Relaxed structures: F-43m SiC(110) on Fm-3m SnTe(110)

6 cells of SiC(110) on 3 of SnTe(110), with [1-11] along [1-1-2]; the film is strained by +3.0% and +3.0% in the plane and −0.8% along its normal. The learned potential PET-MAD placed the film on the substrate, for up to three pairs of terminations. DFT then relaxed up to 6 Å on each side of the interface, with the rest of the substrate held and the rest of the film rigid, and the same atoms of each slab alone.

The interface (72 C, 72 Si, 30 Sn and 30 Te atoms), relaxed in r2SCAN+rVV10:
204
Lattice="4.4811 6.3372 0 -8.9622 6.3372 0 0 0 53.76" pbc="T T F"
Te -6.725 6.263 7.239
Te -2.244 6.263 7.239
Te 2.237 6.263 7.239
Sn -2.241 3.332 7.335
Sn 2.24 3.332 7.335
Sn -2.241 9.669 7.335
Te -0.003 3.12 9.347
Sn -4.478 6.334 9.272
Sn 0.003 6.334 9.272
Te -4.484 9.457 9.347
Te -0.003 9.457 9.347
Sn -4.478 12.671 9.272
Sn -2.24 3.169 11.724
Sn 2.241 3.169 11.724
Te -6.722 6.337 11.724
Te -2.24 6.337 11.724
Te 2.24 6.337 11.724
Sn -2.24 9.506 11.724
Sn 0 0 13.965
Te -4.481 3.169 13.965
Te 0 3.169 13.965
Sn -4.481 6.337 13.965
Sn 0 6.337 13.965
Te -4.481 9.506 13.965
Sn -2.24 3.169 16.205
Sn 2.24 3.169 16.205
Te -6.722 6.337 16.205
Te -2.24 6.337 16.205
Te 2.24 6.337 16.205
Sn -2.24 9.506 16.205
Sn 0 0 18.446
Te -4.481 3.169 18.446
Te 0 3.169 18.446
Sn -4.481 6.337 18.446
Sn 0 6.337 18.446
Te -4.481 9.506 18.446
Sn -2.24 3.169 20.686
Sn 2.241 3.169 20.686
Te -6.722 6.337 20.686
Te -2.24 6.337 20.686
Te 2.24 6.337 20.686
Sn -2.24 9.506 20.686
Sn -0.038 0.068 22.962
Te -0.048 3.226 22.986
Sn -4.344 6.313 23.009
Te -4.534 9.55 22.964
Te -4.412 3.169 23.07
Sn 0.13 6.331 23.125
Te -6.695 6.46 24.81
Sn 2.156 3.072 25.002
Sn -2.345 9.393 25.089
Te 2.343 6.32 25.192
Te -2.157 6.408 25.282
Sn -2.549 2.845 25.556
Te -5.397 4.653 27.528
Te -4.441 9.486 27.458
Sn -8.061 5.902 27.636
Sn -3.305 6.492 28.148
Sn 0.609 7.922 28.123
Te 0.124 2.752 28.201
C -3.308 3.131 29.822
C -0.279 4.281 29.786
Si -2.175 4.667 29.799
C 2.745 5.462 29.833
Si 0.934 5.837 29.792
C -1.764 8.454 29.823
C -7.744 6.382 29.891
C -4.723 7.414 29.858
Si -6.581 7.811 29.92
Si -3.585 8.902 29.87
Si -0.646 9.94 29.886
Si -0.59 0.525 29.979
Si -5.85 10.636 31.242
Si -2.898 2.108 31.339
Si 0.115 3.213 31.339
C -5.506 4.764 31.329
Si -7.349 5.266 31.317
C -2.515 5.79 31.326
Si -4.375 6.312 31.336
C 0.459 6.872 31.346
Si -1.388 7.372 31.308
C -6.974 9.045 31.284
C -4.002 10.069 31.293
C -1.02 1.678 31.37
Si -6.605 7.932 32.849
Si -3.63 8.981 32.845
Si -0.638 0.538 32.872
C -3.263 3.181 32.868
Si -5.126 3.683 32.862
C -0.264 4.257 32.867
Si -2.134 4.748 32.866
C 2.723 5.301 32.852
Si 0.86 5.821 32.861
C -7.734 6.356 32.853
C -4.749 7.403 32.858
C -1.776 8.45 32.855
C -1.017 1.605 34.393
Si -2.884 2.117 34.391
Si 0.107 3.177 34.386
C -5.502 4.767 34.381
Si -7.363 5.289 34.383
C -2.514 5.825 34.387
Si -4.377 6.341 34.388
C 0.478 6.883 34.392
Si -1.388 7.397 34.384
C -6.993 8.997 34.376
C -4.006 10.05 34.375
Si -5.867 10.573 34.374
Si -0.642 0.533 35.914
C -3.26 3.185 35.914
Si -5.123 3.702 35.914
C -0.272 4.241 35.914
Si -2.136 4.758 35.914
C 2.715 5.298 35.914
Si 0.852 5.814 35.914
C -7.741 6.354 35.914
C -4.753 7.41 35.914
Si -6.617 7.927 35.914
C -1.766 8.466 35.914
Si -3.629 8.983 35.914
C -1.019 1.601 37.44
Si -2.883 2.118 37.44
Si 0.105 3.174 37.44
C -5.5 4.769 37.44
Si -7.364 5.286 37.44
C -2.513 5.826 37.44
Si -4.376 6.342 37.44
C 0.475 6.882 37.44
Si -1.389 7.399 37.44
C -6.994 8.994 37.44
C -4.006 10.05 37.44
Si -5.87 10.567 37.44
Si -0.642 0.533 38.966
C -3.26 3.185 38.966
Si -5.123 3.702 38.966
C -0.272 4.241 38.966
Si -2.136 4.758 38.966
C 2.715 5.298 38.966
Si 0.852 5.814 38.966
C -7.741 6.354 38.966
C -4.753 7.41 38.966
Si -6.617 7.927 38.966
C -1.766 8.466 38.966
Si -3.629 8.983 38.966
C -1.019 1.601 40.493
Si -2.883 2.118 40.493
Si 0.105 3.174 40.493
C -5.5 4.769 40.493
Si -7.364 5.286 40.493
C -2.513 5.826 40.493
Si -4.376 6.342 40.493
C 0.475 6.882 40.493
Si -1.389 7.399 40.493
C -6.994 8.994 40.493
C -4.006 10.05 40.493
Si -5.87 10.567 40.493
Si -0.643 0.536 42.017
C -3.262 3.19 42.017
Si -5.124 3.705 42.017
C -0.275 4.246 42.017
Si -2.137 4.761 42.017
C 2.713 5.303 42.017
Si 0.85 5.817 42.017
C -7.743 6.359 42.017
C -4.756 7.415 42.017
Si -6.618 7.929 42.017
C -1.768 8.471 42.017
Si -3.631 8.986 42.017
C -1.019 1.597 43.542
Si -2.883 2.116 43.521
Si 0.105 3.172 43.521
C -5.5 4.766 43.542
Si -7.364 5.285 43.521
C -2.513 5.822 43.542
Si -4.377 6.341 43.521
C 0.474 6.878 43.542
Si -1.389 7.397 43.521
C -6.994 8.991 43.542
C -4.007 10.047 43.542
Si -5.87 10.566 43.521
Si -0.646 0.536 45.119
C -3.277 3.222 45.096
Si -5.127 3.704 45.119
C -0.29 4.278 45.096
Si -2.14 4.761 45.119
C 2.698 5.334 45.096
Si 0.848 5.817 45.119
C -7.758 6.391 45.096
C -4.771 7.447 45.096
Si -6.621 7.929 45.119
C -1.783 8.503 45.096
Si -3.634 8.986 45.119
Si 0.174 2.963 46.317
Si -4.308 6.131 46.317
Si -1.32 7.188 46.317
Si 1.667 8.244 46.317
Si -5.801 10.356 46.317
Si -2.814 11.412 46.317
C -1.053 1.679 46.521
C 1.935 2.735 46.521
C -5.534 4.847 46.521
C -2.546 5.904 46.521
C 0.441 6.96 46.521
C -4.04 10.128 46.521

The strained slab of F-43m SiC(110) alone (72 C and 72 Si atoms), relaxed in r2SCAN+rVV10:
144
Lattice="4.4811 6.3372 0 -8.9622 6.3372 0 0 0 30.24" pbc="T T F"
C -3.303 3.256 6.783
C -0.315 4.311 6.783
C 2.672 5.368 6.784
C -7.784 6.424 6.783
C -4.796 7.48 6.784
C -1.809 8.538 6.783
Si -2.083 4.561 6.976
Si 0.904 5.617 6.976
Si 3.891 6.673 6.977
Si -6.565 7.729 6.977
Si -3.578 8.786 6.977
Si -0.59 9.842 6.977
C -1.049 1.636 8.22
Si -2.901 2.12 8.191
Si 0.087 3.176 8.192
C -5.531 4.805 8.221
Si -7.382 5.289 8.192
C -2.542 5.86 8.22
Si -4.394 6.345 8.192
C 0.444 6.917 8.22
Si -1.407 7.401 8.191
C -7.024 9.028 8.22
C -4.037 10.086 8.22
Si -5.889 10.569 8.192
Si -0.655 0.521 9.786
C -3.272 3.171 9.777
Si -5.136 3.69 9.785
C -0.285 4.229 9.777
Si -2.149 4.746 9.786
C 2.702 5.284 9.777
Si 0.838 5.804 9.786
C -7.753 6.34 9.777
C -4.766 7.397 9.776
Si -6.63 7.915 9.787
C -1.779 8.451 9.777
Si -3.643 8.972 9.785
C -1.036 1.601 11.301
Si -2.9 2.118 11.299
Si 0.087 3.175 11.299
C -5.517 4.769 11.301
Si -7.381 5.287 11.3
C -2.53 5.825 11.301
Si -4.394 6.343 11.299
C 0.457 6.882 11.302
Si -1.406 7.399 11.3
C -7.011 8.995 11.302
C -4.024 10.05 11.301
Si -5.887 10.568 11.299
Si -0.658 0.529 12.832
C -3.276 3.181 12.831
Si -5.139 3.698 12.832
C -0.289 4.237 12.831
Si -2.152 4.754 12.832
C 2.699 5.293 12.831
Si 0.835 5.81 12.832
C -7.757 6.349 12.831
C -4.77 7.406 12.831
Si -6.633 7.922 12.832
C -1.782 8.462 12.831
Si -3.646 8.979 12.832
C -1.035 1.597 14.358
Si -2.899 2.113 14.358
Si 0.088 3.169 14.358
C -5.516 4.765 14.358
Si -7.38 5.282 14.358
C -2.529 5.821 14.358
Si -4.393 6.338 14.358
C 0.458 6.878 14.358
Si -1.405 7.394 14.358
C -7.01 8.99 14.358
C -4.023 10.046 14.358
Si -5.886 10.563 14.358
Si -0.658 0.529 15.884
C -3.276 3.181 15.884
Si -5.139 3.698 15.884
C -0.289 4.237 15.884
Si -2.152 4.754 15.884
C 2.699 5.293 15.884
Si 0.835 5.81 15.884
C -7.757 6.349 15.884
C -4.77 7.406 15.884
Si -6.633 7.922 15.884
C -1.782 8.462 15.884
Si -3.646 8.979 15.884
C -1.035 1.597 17.41
Si -2.899 2.113 17.41
Si 0.088 3.169 17.41
C -5.516 4.765 17.41
Si -7.38 5.282 17.41
C -2.529 5.821 17.41
Si -4.393 6.338 17.41
C 0.458 6.878 17.41
Si -1.405 7.394 17.41
C -7.01 8.99 17.41
C -4.023 10.046 17.41
Si -5.886 10.563 17.41
Si -0.66 0.532 18.935
C -3.278 3.186 18.935
Si -5.141 3.7 18.935
C -0.291 4.242 18.935
Si -2.153 4.756 18.935
C 2.696 5.298 18.935
Si 0.834 5.813 18.935
C -7.76 6.354 18.935
C -4.772 7.411 18.935
Si -6.634 7.925 18.935
C -1.785 8.467 18.935
Si -3.647 8.981 18.935
Si -2.899 2.112 20.439
Si 0.088 3.168 20.439
Si -7.38 5.28 20.439
Si -4.393 6.336 20.439
Si -1.406 7.393 20.439
Si -5.887 10.561 20.439
C -1.036 1.593 20.46
C -5.517 4.762 20.46
C -2.529 5.818 20.46
C 0.458 6.874 20.46
C -7.01 8.986 20.46
C -4.023 10.043 20.46
Si -0.663 0.532 22.037
C -3.294 3.218 22.014
Si -5.144 3.7 22.037
C -0.306 4.274 22.014
Si -2.156 4.756 22.037
C 2.681 5.33 22.014
Si 0.831 5.813 22.037
C -7.775 6.386 22.014
C -4.787 7.442 22.014
Si -6.637 7.925 22.037
C -1.8 8.499 22.014
Si -3.65 8.981 22.037
Si 0.157 2.958 23.235
Si -4.324 6.127 23.235
Si -1.336 7.183 23.235
Si 1.651 8.239 23.235
Si -5.817 10.352 23.235
Si -2.83 11.408 23.235
C -1.069 1.675 23.438
C 1.918 2.731 23.438
C -5.55 4.843 23.438
C -2.563 5.899 23.438
C 0.425 6.955 23.438
C -4.056 10.124 23.438
